Relaxed surfaces of Ti5VC3 (C2/m)

Miller indices refer to the conventional cell with roughly a = 9.3 Å, b = 7.1 Å, c = 7.6 Å, beta = 114.2°. A slab's termination, or an adsorbate's site, needn't be the most stable one. Unless it was free, the lattice is the bulk crystal's, which may come from another functional.

A (13-1) slab (30 C, 50 Ti and 10 V atoms), relaxed in r2SCAN with the first 30 atoms held:
90
Lattice="9.2958 0 0 -0.0287 11.0015 0 0 0 25.2488" pbc="T T F"
C 4.648 1.149 11.167
C 7.746 1.144 11.169
C 1.55 1.155 11.166
Ti 1.542 10.187 11.838
V 4.588 10.192 11.836
Ti 7.756 10.18 11.84
Ti 6.188 5.118 12.05
Ti 9.281 5.141 12.042
Ti 3.094 5.094 12.058
C 0.022 8.817 12.306
C 3.079 8.867 12.289
C 6.137 8.916 12.272
Ti 0 1.614 12.528
Ti 3.094 1.637 12.52
Ti 6.202 1.591 12.536
V 1.57 7.541 12.742
Ti 4.616 7.546 12.74
Ti 7.698 7.553 12.738
C 1.54 5.582 13.411
C 4.638 5.577 13.412
C 7.737 5.588 13.409
V 1.509 3.624 14.08
Ti 4.677 3.612 14.084
Ti 7.759 3.619 14.081
Ti -0.014 9.528 14.301
Ti 3.079 9.551 14.293
Ti 6.173 9.574 14.285
C 6.238 2.249 14.549
C 0 2.298 14.532
C 3.058 2.348 14.515
Ti 7.765 1.458 7.512
Ti 4.684 1.485 7.586
C 6.255 0.082 7.716
C 9.28 0.092 7.709
C 3.063 0.172 7.696
V 1.506 1.398 7.686
Ti 3.092 7.113 7.679
Ti 9.255 7.141 7.697
Ti 6.195 7.157 7.692
Ti 3.09 3.929 8.074
Ti -0.005 3.999 8.067
Ti 6.186 4.009 8.066
Ti 1.505 9.761 8.179
Ti 4.62 9.801 8.174
V 7.742 9.817 8.287
C 1.53 7.754 8.834
C 4.634 7.776 8.834
C 7.728 7.771 8.87
Ti 1.581 5.771 9.615
Ti 4.628 5.783 9.622
V 7.707 5.77 9.578
Ti 0.003 0.614 9.821
Ti 3.089 0.636 9.815
Ti 6.206 0.602 9.831
C 3.132 4.371 10.087
C 6.179 4.431 10.066
C 9.252 4.467 10.06
Ti -0.013 8.211 10.272
Ti 3.086 8.249 10.251
Ti 6.17 8.258 10.257
Ti 1.519 3.078 10.365
V 4.67 3.072 10.376
Ti 7.724 3.078 10.373
Ti 1.545 0.98 14.942
Ti 4.612 0.993 14.931
V 7.788 0.963 14.936
Ti 3.092 5.855 14.962
Ti 6.208 5.868 14.977
Ti 9.273 5.867 14.975
C 7.723 10.032 15.679
C 4.638 10.069 15.732
C 1.525 10.046 15.755
C 1.534 4.48 15.891
C 4.655 4.48 15.955
C 7.74 4.469 15.964
Ti 1.538 8.035 16.24
V 7.726 8.043 16.253
Ti 4.66 8.081 16.276
Ti 6.204 3.124 16.405
Ti 0.004 3.154 16.398
Ti 3.078 3.157 16.381
Ti 6.214 10.75 16.844
Ti 9.233 10.732 16.849
Ti 3.083 10.751 16.87
C 3.115 6.869 17.022
C 6.223 6.919 17.012
C 9.239 6.92 17.01
V 4.671 5.713 17.376
Ti 1.529 5.63 17.515
Ti 7.73 5.644 17.558

A (31-3) slab (30 C, 50 Ti and 10 V atoms), relaxed in r2SCAN with the first 30 atoms held:
90
Lattice="9.2958 0 0 -3.1082 11.2171 0 0 0 25.1183" pbc="T T F"
C 1.54 1.074 10.7
C 4.638 1.072 10.694
C 7.737 1.075 10.705
Ti 1.569 4.884 10.92
Ti 4.651 4.887 10.927
V 7.697 4.888 10.932
Ti -0.014 10.916 11.121
Ti 3.079 10.923 11.145
Ti 6.173 10.931 11.168
C 0.022 8.893 11.75
C 3.079 8.91 11.8
C 6.137 8.926 11.849
Ti -0.014 6.888 12.432
Ti 3.079 6.896 12.455
Ti 6.173 6.903 12.478
V 1.57 1.714 12.668
Ti 4.616 1.716 12.673
Ti 7.698 1.718 12.68
C 1.53 5.527 12.894
C 4.629 5.53 12.905
C 7.727 5.528 12.9
Ti -1.539 9.339 13.12
Ti 1.542 9.341 13.127
V 4.588 9.343 13.132
Ti -0.014 4.153 13.321
Ti 3.079 4.161 13.345
Ti 6.173 4.169 13.368
C 0.022 2.131 13.95
C 3.079 2.147 14
C 6.137 2.164 14.05
Ti -0.012 8.88 7.7
Ti 3.069 8.887 7.699
Ti 6.189 8.904 7.701
C -1.561 7.643 8.224
C 4.629 7.666 8.229
C 1.531 7.661 8.284
Ti 1.491 3.724 8.392
Ti 7.724 3.753 8.396
V 4.71 3.828 8.515
Ti 4.629 0.232 8.813
Ti 7.75 0.221 8.834
V 1.537 0.158 8.97
Ti -0.021 6.455 9.043
Ti 6.183 6.455 8.991
Ti 3.089 6.486 9.06
C -0.026 10.093 9.254
C 3.068 10.091 9.271
C 6.195 10.095 9.287
C 3.11 4.41 9.445
C -0.044 4.413 9.565
C 6.219 4.427 9.575
Ti 3.098 2.415 10.243
Ti 4.633 8.715 10.241
V 1.541 8.766 10.239
Ti -0.016 2.426 10.31
Ti 6.178 2.413 10.27
Ti -1.583 8.686 10.254
Ti -0.004 0.157 14.738
Ti 3.088 0.162 14.821
Ti 6.165 0.166 14.784
V -1.57 6.105 14.912
Ti 1.528 6.1 14.894
Ti 4.616 6.105 14.928
C 4.622 9.967 15.008
C -1.569 9.987 15.093
C 1.523 9.979 15.118
Ti 1.527 2.64 15.317
V 4.594 2.637 15.291
Ti 7.767 2.665 15.306
Ti -0.027 8.576 15.52
Ti 3.079 8.576 15.523
Ti 6.177 8.572 15.478
C -0.062 6.531 16.226
C 6.208 6.564 16.277
C 3.057 6.564 16.361
Ti -0.015 4.496 16.95
Ti 3.069 4.483 16.896
Ti 6.181 4.496 16.888
V 4.646 10.383 16.888
Ti 1.584 10.326 17.104
Ti -1.662 10.367 17.075
V 1.452 7.139 17.295
C 1.529 3.106 17.433
C 4.638 3.122 17.354
C 7.716 3.125 17.427
Ti -1.546 7.192 17.44
Ti 4.662 7.269 17.434
Ti 6.174 1.763 17.532
Ti -0.038 1.753 17.558
Ti 3.101 1.777 17.551

A (310) slab (24 C, 40 Ti and 8 V atoms), relaxed in r2SCAN:
72
Lattice="7.5932 0 0 1.9117 11.4817 0 0 0 24.2286" pbc="T T F"
Ti 6.338 2.282 7.585
Ti 7.747 8.542 7.64
Ti 1.488 0.89 7.697
Ti 4.597 4.758 7.66
Ti 5.08 9.814 7.68
V 1.967 6.181 7.851
C 4.324 2.723 8.023
C 0.657 2.798 8.078
C 7.531 6.537 8.051
C 3.891 6.704 8.117
C 3.1 10.381 8.079
C 6.972 10.471 8.05
Ti 4.27 0.763 8.899
Ti 2.512 3.31 8.93
Ti 7.42 4.584 8.872
V 5.748 7.105 8.88
Ti 8.847 10.915 8.901
Ti 3.032 8.455 8.971
Ti 7.673 1.96 10.034
Ti 5.106 3.353 10.021
Ti 8.293 7.204 10.012
Ti 6.436 9.602 10.039
V 3.837 11.11 10.047
Ti 3.303 5.805 10.073
C 6.973 3.827 10.795
C 6.316 7.618 10.762
C 2.551 7.662 10.847
C 1.91 11.478 10.799
C 5.714 11.476 10.809
C 3.209 3.843 10.866
V 5.696 0.371 11.524
Ti 6.264 5.656 11.546
Ti 1.847 9.511 11.542
Ti 3.121 1.863 11.572
Ti 1.268 4.229 11.569
Ti 4.434 8.088 11.583
Ti 6.983 8.269 12.646
Ti 0.644 0.646 12.66
Ti 6.384 3.012 12.657
V 3.809 4.504 12.705
Ti 1.977 6.846 12.687
Ti 5.152 10.701 12.683
C 2.531 1.048 13.434
C 6.296 1.032 13.363
C 1.913 4.878 13.43
C 5.702 4.881 13.42
C 8.865 8.695 13.382
C 5.1 8.738 13.467
Ti 4.399 1.522 14.207
Ti 1.832 2.916 14.195
V 7.58 5.247 14.182
Ti 4.98 6.755 14.19
Ti 3.123 9.153 14.216
Ti 8.114 10.551 14.156
Ti 6.993 1.566 15.299
Ti 5.235 4.113 15.33
Ti 2.57 5.442 15.328
Ti 8.384 7.902 15.258
V 5.668 9.252 15.349
Ti 2.085 0.291 15.357
C 8.317 5.976 16.15
C 7.525 9.653 16.111
C 1.255 2.077 16.15
C 5.181 2.152 16.206
C 4.444 5.886 16.178
C 3.886 9.82 16.177
V 1.856 10.176 16.378
Ti 8.017 3.985 16.532
Ti 6.337 6.543 16.548
Ti 4.908 0.118 16.568
Ti 3.167 2.593 16.644
Ti 3.669 7.815 16.588

A (112) slab (24 C, 40 Ti and 8 V atoms), relaxed in r2SCAN:
72
Lattice="5.8606 0 0 0.2912 14.9026 0 0 0 24.2082" pbc="T T F"
Ti 2.255 8.386 7.618
Ti 2.303 3.297 7.712
Ti 5.194 4.035 7.678
Ti 5.234 9.078 7.65
Ti 2.511 13.056 7.685
V 5.367 13.801 7.777
C 0.465 7.37 8.03
C 3.371 10.071 8.048
C 3.624 14.803 8.012
C 0.428 2.363 8.074
C 3.382 4.995 8.082
C 0.622 12.187 8.135
Ti 1.542 0.734 8.796
Ti 4.522 1.501 8.865
Ti 1.644 5.812 8.896
Ti 4.567 6.552 8.89
V 1.683 10.701 8.983
Ti 4.672 11.47 8.984
Ti 0.57 3.347 10.046
V 3.502 3.949 10.007
Ti 0.622 8.357 10.027
Ti 3.573 8.954 10.016
Ti 0.706 13.339 10.044
Ti 3.689 13.945 10.045
C 1.61 0.027 10.777
C 4.643 2.426 10.778
C 1.806 4.898 10.787
C 4.718 7.414 10.813
C 1.843 9.867 10.842
C 4.825 12.386 10.844
Ti 2.878 1.529 11.518
Ti 5.913 5.861 11.503
Ti 3.08 11.431 11.54
V 5.793 0.928 11.558
Ti 3.006 6.444 11.568
Ti 6.001 10.836 11.57
Ti 4.692 3.453 12.641
Ti 1.989 13.964 12.638
Ti 1.785 4.036 12.705
Ti 4.82 8.368 12.691
V 1.905 8.969 12.65
Ti 4.91 13.369 12.668
C 5.855 0.03 13.366
C 2.98 2.483 13.395
C 5.892 4.998 13.421
C 3.055 7.471 13.43
C 0.228 9.87 13.431
C 3.165 12.414 13.364
Ti 4.125 0.943 14.192
Ti 1.216 1.54 14.181
V 4.196 5.948 14.201
Ti 1.267 6.55 14.163
Ti 4.3 10.855 14.163
Ti 1.423 11.461 14.164
Ti 3.317 13.329 15.224
V 0.446 14.099 15.225
Ti 3.131 3.345 15.318
Ti 0.194 4.085 15.312
Ti 3.176 8.396 15.344
Ti 0.296 9.163 15.413
C 4.317 4.901 16.127
C 1.41 7.534 16.135
C 1.506 12.613 16.073
C 1.372 2.527 16.178
C 4.365 9.997 16.197
C 4.618 14.729 16.16
V 2.622 10.999 16.431
Ti 2.504 5.862 16.531
Ti 5.395 6.6 16.497
Ti 5.479 11.744 16.523
Ti 2.464 0.819 16.558
Ti 5.443 1.511 16.59

A (13-1) slab (30 C, 50 Ti and 10 V atoms), relaxed in r2SCAN with the first 33 atoms held:
90
Lattice="9.2958 0 0 -0.0287 11.0015 0 0 0 25.914" pbc="T T F"
Ti 3.094 1.637 10.946
Ti 0 1.614 10.954
Ti 6.202 1.591 10.962
V 1.57 7.541 11.167
Ti 4.616 7.546 11.166
Ti 7.698 7.553 11.163
C 1.54 5.582 11.836
C 4.638 5.577 11.838
C 7.737 5.588 11.834
V 1.509 3.624 12.505
Ti 4.677 3.612 12.509
Ti 7.759 3.619 12.507
Ti -0.014 9.528 12.727
Ti 3.079 9.551 12.719
Ti 6.173 9.574 12.711
C 3.058 2.348 12.941
C 6.238 2.249 12.975
C 0 2.298 12.958
Ti 3.094 6.024 13.205
Ti 6.188 6.047 13.197
Ti -0.015 6.07 13.189
Ti 1.537 0.978 13.409
Ti 4.619 0.985 13.407
V 7.787 0.973 13.411
C 1.53 10.01 14.081
C 4.629 10.021 14.078
C 7.727 10.016 14.08
V 7.697 8.057 14.748
Ti 1.569 8.045 14.753
Ti 4.651 8.052 14.75
Ti 0 2.983 14.962
Ti 3.094 3.006 14.954
Ti 6.202 2.959 14.97
Ti 1.607 5.56 7.756
V 7.666 5.472 7.894
Ti 4.636 5.681 7.958
C 9.264 4.335 8.203
C 3.156 4.299 8.3
C 6.135 4.303 8.289
Ti -0.001 0.407 8.384
Ti 3.14 0.462 8.393
Ti 6.16 0.454 8.394
Ti 3.044 8.131 8.84
Ti 6.208 8.189 8.827
Ti 0.001 8.012 8.898
Ti 1.534 3.139 8.992
V 4.649 3.147 9.005
Ti 7.724 3.101 8.962
C 7.672 6.716 9.29
C 1.579 6.708 9.364
C 1.553 1.126 9.495
C 7.74 1.107 9.511
C 4.652 1.14 9.566
Ti -0.011 5.322 10.273
Ti 1.535 10.182 10.301
V 4.59 10.187 10.292
Ti 7.761 10.169 10.302
Ti 3.049 5.215 10.366
Ti 6.225 5.209 10.366
C 6.136 8.908 10.735
C 0.024 8.814 10.781
C 3.077 8.859 10.751
C 9.245 6.784 15.127
C 3.127 6.704 15.187
C 6.187 6.724 15.161
Ti 3.077 10.496 15.444
Ti 6.218 10.382 15.544
Ti 1.506 5.423 15.625
V 4.662 5.406 15.642
Ti 7.741 5.407 15.611
Ti 9.242 10.356 15.559
C 4.643 3.43 16.362
C 7.742 3.448 16.407
C 1.556 3.459 16.41
C 7.698 8.857 16.538
V 4.647 1.403 16.932
Ti 7.756 1.435 16.965
Ti 1.57 1.451 17
Ti 9.252 7.479 17.049
Ti 3.056 7.315 17.141
Ti 6.233 7.422 17.068
C 3.143 0.194 17.515
Ti -0.004 4.142 17.538
Ti 3.131 4.099 17.534
Ti 6.164 4.109 17.522
C 0.059 0.155 17.623
C 6.132 0.23 17.619
V 1.615 9.856 17.64
Ti 4.571 9.815 17.867
Ti 7.708 9.982 18.137

A (221) slab (30 C, 50 Ti and 10 V atoms), relaxed in r2SCAN with the first 27 atoms held:
90
Lattice="5.8606 0 0 -0.6394 16.7567 0 0 0 26.3492" pbc="T T F"
Ti 1.365 5.35 11.081
Ti 3.122 10.917 11.077
Ti 4.88 16.485 11.074
C 4.314 3.182 12.022
C 0.247 8.742 11.991
C 1.882 14.38 12.053
Ti 1.403 1.015 12.963
Ti 3.109 6.637 12.97
Ti 4.867 12.204 12.967
V 4.343 1.469 13.163
Ti 2.673 3.711 13.178
C 1.429 5.379 13.19
Ti 0.179 7.037 13.215
Ti 4.426 9.297 13.165
C 3.176 10.955 13.19
Ti 1.933 12.623 13.202
V 0.262 14.866 13.217
C 4.913 16.546 13.19
Ti 5.599 4.13 13.413
Ti 1.496 9.698 13.41
Ti 3.202 15.319 13.417
C 2.724 1.955 14.327
C 4.359 7.593 14.389
C 0.291 13.152 14.358
Ti 1.483 5.417 15.303
Ti 3.241 10.985 15.299
Ti 4.947 16.606 15.306
C 3.232 11.285 7.714
C -0.576 16.556 7.672
Ti 0.469 9.076 8.349
Ti 2.324 14.475 8.34
C 3.041 2.241 8.408
Ti 4.651 3.479 8.362
C 4.722 7.819 8.426
Ti 4.269 0.537 8.548
Ti 3.431 9.454 8.542
C 0.628 13.375 8.476
Ti 0.147 6.223 8.647
Ti 1.325 0.98 8.703
Ti 1.822 3.906 8.681
Ti 4.775 12.158 8.695
V -0.52 15.031 8.722
Ti 3.062 6.543 8.766
V 1.801 11.741 8.789
C 3.616 15.523 9.649
C 0.054 4.441 9.696
C 1.812 9.936 9.712
Ti 3.058 2.229 10.616
Ti 4.774 7.837 10.628
Ti 0.618 13.423 10.676
C 1.341 0.99 10.83
Ti 0.106 2.66 10.826
V 4.276 4.883 10.827
V 1.813 8.221 10.775
Ti 0.163 10.492 10.841
C 4.796 12.16 10.826
Ti 3.524 13.798 10.839
Ti 1.904 16.055 10.757
C 3.08 6.58 10.858
Ti 1.053 2.514 15.54
C 5.667 4.172 15.542
Ti 4.443 5.838 15.538
C 1.531 9.755 15.524
V 0.328 11.441 15.537
C 3.263 15.346 15.519
Ti 2.669 0.27 15.62
V 2.794 8.112 15.607
Ti 4.517 13.684 15.559
Ti 3.99 2.88 15.715
Ti -0.168 8.5 15.751
Ti 1.561 14.094 15.751
C 2.791 6.4 16.67
C 4.566 11.912 16.681
C 0.962 0.788 16.772
V 5.054 1.312 17.573
V 2.825 4.605 17.607
Ti 1.555 9.795 17.613
Ti 3.271 15.429 17.62
Ti 5.688 4.159 17.672
Ti 4.48 10.123 17.733
Ti 2.862 12.481 17.738
Ti 1.162 6.862 17.84
Ti 0.312 15.745 17.787
C 3.96 2.955 17.923
C 1.616 14.136 17.938
Ti 2.259 1.839 18.035
Ti 4.13 7.273 18.024
C -0.102 8.517 17.955
Ti 0.009 12.841 17.998
C 1.374 5.012 18.664

A (31-3) slab (30 C, 50 Ti and 10 V atoms), relaxed in r2SCAN with the first 33 atoms held:
90
Lattice="9.2958 0 0 -3.1082 11.2171 0 0 0 25.7997" pbc="T T F"
Ti 1.569 4.884 10.92
Ti 4.651 4.887 10.927
V 7.697 4.888 10.932
Ti -0.014 10.916 11.121
Ti 3.079 10.923 11.145
Ti 6.173 10.931 11.168
C 0.022 8.893 11.75
C 3.079 8.91 11.8
C 6.137 8.926 11.849
Ti -0.014 6.888 12.432
Ti 3.079 6.896 12.455
Ti 6.173 6.903 12.478
V 1.57 1.714 12.668
Ti 4.616 1.716 12.673
Ti 7.698 1.718 12.68
C 1.53 5.527 12.894
C 4.629 5.53 12.905
C 7.727 5.528 12.9
Ti -1.539 9.339 13.12
Ti 1.542 9.341 13.127
V 4.588 9.343 13.132
Ti -0.014 4.153 13.321
Ti 3.079 4.161 13.345
Ti 6.173 4.169 13.368
C 0.022 2.131 13.95
C 3.079 2.147 14
C 6.137 2.164 14.05
Ti -0.014 0.126 14.632
Ti 3.079 0.134 14.655
Ti 6.173 0.141 14.678
V -1.538 6.169 14.868
Ti 1.508 6.17 14.873
Ti 4.59 6.173 14.88
Ti 3.07 8.955 7.738
Ti 6.253 9.187 8.111
Ti -0.042 9.195 8.182
C 4.66 7.789 8.283
Ti 1.492 3.742 8.393
Ti 7.723 3.781 8.39
C -1.55 7.815 8.387
C 1.513 7.783 8.361
V 4.708 3.851 8.513
Ti 4.667 0.405 8.808
Ti 7.712 0.4 8.829
V 1.512 0.521 8.944
Ti 6.178 6.504 8.916
Ti -0.011 6.5 8.971
Ti 3.096 6.515 9.026
C 3.072 10.147 9.268
C 3.111 4.436 9.449
C -0.049 4.448 9.561
C 6.222 4.464 9.569
Ti -0.024 2.446 10.319
Ti 3.093 2.43 10.255
Ti 6.18 2.436 10.281
Ti 4.585 8.606 10.346
V 1.622 8.648 10.356
Ti -1.614 8.463 10.471
C 4.636 1.067 10.713
C 7.732 1.064 10.73
C 1.537 1.083 10.783
C 4.619 9.977 15.023
C -1.573 9.995 15.088
C 1.521 9.994 15.096
Ti 7.815 2.436 15.442
V 4.515 2.391 15.454
Ti -0.021 8.636 15.52
Ti 3.069 8.643 15.544
Ti 6.182 8.623 15.479
Ti 1.517 2.328 15.568
C -0.062 6.621 16.234
C 6.206 6.63 16.238
C 3.051 6.641 16.357
C -0.072 0.912 16.522
C 3.119 0.947 16.527
Ti 3.049 4.556 16.735
Ti -0.032 4.581 16.8
Ti 6.17 4.575 16.784
V 4.637 10.786 16.799
Ti 1.503 10.695 16.998
Ti -1.572 10.836 16.953
V 1.455 7.231 17.282
C 4.636 3.329 17.423
Ti -1.567 7.312 17.404
Ti 4.669 7.337 17.403
C 7.684 3.328 17.476
Ti 6.154 1.907 17.645
C 1.514 3.361 17.584
Ti -0.085 2.131 18.074
Ti 3.121 2.155 18.077

A (001) slab (24 C, 40 Ti and 8 V atoms), relaxed in r2SCAN:
72
Lattice="5.8606 0 0 -2.768 11.3058 0 0 0 28.549" pbc="T T F"
C 1.81 10.336 7.747
Ti 1.79 1.321 8.332
Ti 3.248 6.975 8.335
C 3.394 2.601 8.385
C -0.965 8.192 8.353
Ti 4.609 0.868 8.556
Ti 1.973 4.135 8.608
Ti 0.165 6.445 8.629
Ti -2.305 9.816 8.588
V 0.597 9.392 8.82
V 4.933 3.781 8.894
C 0.457 0.347 9.601
C 1.956 5.955 9.587
Ti 3.271 2.485 10.588
Ti -1.053 8.139 10.578
Ti 0.395 2.1 10.756
Ti 3.646 5.462 10.754
Ti 1.904 7.731 10.763
C 0.615 9.407 10.84
Ti -0.647 11.101 10.779
C 4.922 3.759 10.886
Ti 0.716 5.024 11.026
Ti 2.277 10.686 11.03
C 2.051 1.565 11.977
C 3.59 7.21 11.971
V 4.904 3.74 12.887
V 0.592 9.392 12.878
Ti 1.978 3.32 13.148
C 0.658 4.978 13.126
Ti -0.591 6.688 13.139
Ti 3.528 8.976 13.131
C 2.216 10.635 13.117
Ti 3.722 1.026 13.15
Ti 0.796 0.613 13.327
Ti 2.34 6.26 13.32
C 3.69 2.814 14.282
C -0.621 8.474 14.267
Ti 0.729 5.028 15.229
Ti 2.273 10.675 15.222
C 0.853 0.653 15.432
Ti -0.459 2.312 15.418
Ti 3.66 4.6 15.41
C 2.411 6.31 15.423
Ti 1.091 7.968 15.401
Ti -0.653 10.262 15.399
V 2.477 1.895 15.671
V -1.835 7.548 15.662
C -0.521 4.077 16.578
C 1.018 9.723 16.572
Ti 0.792 0.602 17.519
Ti 2.353 6.264 17.523
C 2.454 1.881 17.71
C 4.008 7.529 17.663
Ti 3.716 0.187 17.77
Ti 1.165 3.557 17.786
Ti -0.577 5.826 17.795
Ti 2.674 9.187 17.793
Ti 4.122 3.149 17.971
Ti -0.202 8.803 17.961
C 2.612 10.94 18.948
C 1.113 5.333 18.962
V 2.472 1.895 19.73
V 3.996 7.506 19.655
Ti 2.904 4.843 19.92
Ti 1.096 7.153 19.941
Ti 5.374 1.472 19.961
Ti -1.541 10.419 19.993
C 4.034 3.096 20.196
Ti -0.179 4.312 20.214
C -0.325 8.686 20.164
Ti 1.279 9.967 20.217
C 1.259 0.952 20.803

A (021) slab (24 C, 40 Ti and 8 V atoms), relaxed in r2SCAN with the first 26 atoms held:
72
Lattice="7.9355 0 0 -1.8118 9.1397 0 0 0 27.0418" pbc="T T F"
Ti 3.886 8.696 11.263
C 0.219 6.381 11.565
Ti 4.488 4.066 11.868
Ti 1.755 2.97 11.998
C 2.342 0.931 12.091
V 1.148 8.116 12.207
Ti 6.309 7.091 12.323
C 2.632 4.748 12.618
Ti 6.911 2.461 12.928
Ti 4.161 1.357 13.049
C 2.938 8.508 13.147
Ti 3.526 6.519 13.245
Ti 0.776 5.416 13.366
C 5.054 3.129 13.676
Ti 1.378 0.785 13.971
V 4.727 8.9 14.087
C 5.344 6.945 14.203
Ti 5.932 4.906 14.295
Ti 3.199 3.811 14.426
C 7.468 1.495 14.728
Ti 1.989 8.32 15.031
Ti -0.744 7.224 15.161
C -0.157 5.185 15.254
V 0.461 3.23 15.37
Ti 5.622 2.205 15.486
C 0.133 9.002 15.781
Ti 4.473 1.598 7.791
Ti 1.373 5.665 7.769
C 0.724 7.627 7.839
V 2.036 0.328 8.021
Ti 6.382 4.559 8.333
C 2.674 2.257 8.365
C 3.105 5.828 8.768
Ti 5.334 9.011 8.79
Ti 2.413 7.873 8.976
V 3.621 3.87 9.135
Ti 0.863 2.919 9.237
C 0.226 4.992 9.215
C 5.243 0.501 9.345
Ti -0.348 7.152 9.643
Ti 4.749 6.261 9.941
C 5.415 4.285 10.04
Ti 6.018 2.278 10.094
Ti 3.311 1.16 10.24
C 5.778 7.978 10.487
Ti 1.966 5.562 10.695
V -0.709 4.611 10.971
Ti 0.527 0.638 11.086
C -0.1 2.658 11.075
Ti 4.414 6.743 16.084
Ti 1.665 5.623 16.193
C 2.236 3.604 16.279
Ti 0.084 0.524 16.525
Ti 2.816 1.623 16.499
C 2.549 7.408 16.913
Ti 6.845 5.089 17.12
V 4.055 4.008 17.188
C 4.696 2.039 17.37
Ti 5.331 0.035 17.453
Ti 0.636 8.01 17.565
C 4.948 5.732 17.87
Ti 1.338 3.588 18.194
Ti 6.583 2.407 18.263
V 5.892 7.53 18.387
C 7.103 0.347 18.522
Ti 3.06 6.253 18.537
C -0.513 4.16 19.024
Ti 3.815 2.314 19.152
Ti 1.016 0.722 19.264
C -0.41 7.913 19.411
Ti 5.545 4.774 19.557
Ti 0.169 6.02 19.62

A (40-1) slab (30 C, 50 Ti and 10 V atoms), relaxed in r2SCAN with the first 27 atoms held:
90
Lattice="7.1111 0 0 -3.5556 13.9381 0 0 0 26.2795" pbc="T T F"
V 0 5.182 11.021
Ti 3.556 0.505 11.064
Ti 3.556 9.792 11.081
C 0 1.56 11.986
C 3.556 6.197 11.979
C 0 10.848 11.982
V 3.556 2.575 12.944
Ti 0 7.252 12.901
Ti 3.556 11.904 12.884
Ti 1.438 0.526 13.14
C 3.556 0.526 13.14
Ti 5.673 0.526 13.14
C 0 5.16 13.074
Ti 2.118 5.157 13.12
Ti 4.993 5.157 13.12
Ti -1.438 9.833 13.16
Ti 1.438 9.833 13.16
C 3.556 9.829 13.205
V 0 12.414 13.336
Ti 0 3.086 13.396
Ti 3.556 7.737 13.378
C 3.556 4.142 14.297
C 0 8.792 14.3
C 3.556 13.429 14.294
Ti 3.556 0.546 15.216
Ti 0 5.198 15.198
V 3.556 9.807 15.258
C 0 5.536 7.581
C 3.556 10.426 7.75
C 0 0.046 8.344
Ti 3.556 6.608 8.329
C 3.556 4.585 8.387
C 0 9.293 8.404
Ti 0 11.304 8.36
V 0 1.983 8.549
Ti 1.446 4.612 8.553
Ti 5.665 4.612 8.553
Ti -2.089 9.383 8.648
Ti 2.089 9.383 8.648
Ti 2.059 0.081 8.661
Ti 5.053 0.081 8.661
Ti 0 7.201 8.672
Ti 3.556 2.536 8.768
V 3.556 11.976 8.775
C 3.556 8.245 9.619
C 0 12.927 9.613
C 0 3.623 9.712
Ti 0 0.054 10.576
Ti 3.556 4.668 10.576
V 0 9.299 10.609
Ti 1.445 2.572 10.826
Ti 5.666 2.572 10.826
C 0 7.233 10.781
Ti 2.117 7.198 10.765
Ti 4.995 7.198 10.765
Ti -1.431 11.858 10.761
Ti 1.431 11.858 10.761
C 3.556 11.877 10.786
C 3.556 2.587 10.884
C 0 3.109 15.449
C 0 12.405 15.411
Ti 2.117 3.126 15.497
Ti 4.994 3.126 15.497
Ti -1.433 7.779 15.527
Ti 1.433 7.779 15.527
C 3.556 7.762 15.494
Ti -2.11 12.416 15.459
Ti 2.11 12.416 15.459
V 3.556 5.696 15.644
Ti 0 1.002 15.698
Ti 0 10.311 15.714
C 3.556 2.087 16.634
C 3.556 11.377 16.59
C 0 6.698 16.712
V 0 3.056 17.424
Ti 0 12.456 17.523
Ti 1.489 5.522 17.566
Ti 5.622 5.522 17.566
Ti 3.556 7.744 17.603
Ti 2.059 1.045 17.66
Ti 5.053 1.045 17.66
Ti -2.111 10.36 17.727
Ti 2.111 10.36 17.727
V 3.556 13.042 17.712
C 3.556 5.59 17.783
C 0 1.081 17.909
Ti 0 8.367 17.937
C 0 10.415 17.914
Ti 3.556 3.597 18.026
C 3.556 9.401 18.683

A (221) slab (30 C, 50 Ti and 10 V atoms), relaxed in r2SCAN with the first 36 atoms held:
90
Lattice="5.8606 0 0 -0.6394 16.7567 0 0 0 25.4698" pbc="T T F"
C 1.591 1.228 11.112
C 3.384 6.787 11.081
C 5.177 12.347 11.05
Ti 0.473 4.62 12.022
Ti 2.179 10.241 12.03
Ti 3.936 15.809 12.026
C 4.622 3.394 12.249
V 3.413 5.073 12.222
Ti 1.742 7.316 12.237
C 0.499 8.984 12.249
Ti 3.496 12.902 12.224
C 2.246 14.56 12.249
V -0.029 1.714 12.277
Ti 5.109 10.642 12.274
Ti 1.002 16.228 12.261
Ti 2.911 2.167 12.476
Ti 4.669 7.735 12.472
Ti 0.566 13.303 12.469
C 0 0 13.417
C 1.793 5.559 13.386
C 3.428 11.197 13.448
Ti 4.656 3.454 14.366
Ti 0.553 9.022 14.362
Ti 2.31 14.59 14.358
Ti 4.219 0.529 14.573
C 2.976 2.197 14.585
Ti 1.725 3.855 14.61
Ti 0.112 6.115 14.56
C 4.722 7.773 14.585
Ti 3.479 9.441 14.597
V 1.808 11.683 14.613
C 0.599 13.363 14.585
V 5.25 15.043 14.558
Ti 1.285 0.948 14.808
Ti 3.042 6.515 14.805
Ti 4.748 12.137 14.812
Ti 2.009 1.376 7.412
Ti 3.658 7.079 7.444
Ti -0.41 12.629 7.43
C 0.309 0.186 7.504
C 2.043 5.791 7.501
C 3.773 11.412 7.507
Ti 3.338 4.177 7.642
Ti 2.558 13.066 7.622
Ti 0.806 7.452 7.693
Ti 5.028 9.781 7.672
Ti 0.384 4.501 7.818
Ti 2.103 10.153 7.829
Ti 3.803 15.775 7.833
V 5.072 1.849 7.855
V 0.816 15.345 7.867
C 3.333 2.386 8.678
C 0.906 13.546 8.745
C 4.966 8.017 8.756
Ti 0.345 0.277 9.708
Ti 2.109 5.838 9.688
Ti 3.854 11.433 9.688
Ti 1.63 2.913 9.834
V 0.899 11.84 9.841
Ti 3.263 0.666 9.902
C 0.4 4.59 9.915
Ti 5.013 6.254 9.882
V 3.338 8.491 9.894
C 2.141 10.181 9.915
Ti 5.109 14.099 9.882
C 3.866 15.761 9.929
Ti 4.561 3.355 10.134
Ti 0.426 8.95 10.134
Ti 2.198 14.49 10.136
C 1.832 9.989 15.726
C 3.635 15.524 15.714
C 0.058 4.406 15.777
Ti 2.98 2.246 16.718
V 4.207 4.924 16.722
Ti 4.752 7.765 16.739
V 1.866 8.2 16.669
Ti 0.604 13.373 16.714
Ti 3.546 13.746 16.809
Ti 1.924 16.093 16.806
Ti 0.021 2.637 16.882
Ti 0.157 10.432 16.856
C 1.278 0.971 17.011
C 3.024 6.559 16.975
C 4.761 12.075 17.009
Ti 4.93 16.458 17.046
Ti 1.326 5.444 17.093
Ti 3.136 10.877 17.087
C 0.425 8.633 17.734
C 4.242 3.405 17.769
C 1.94 14.375 17.764
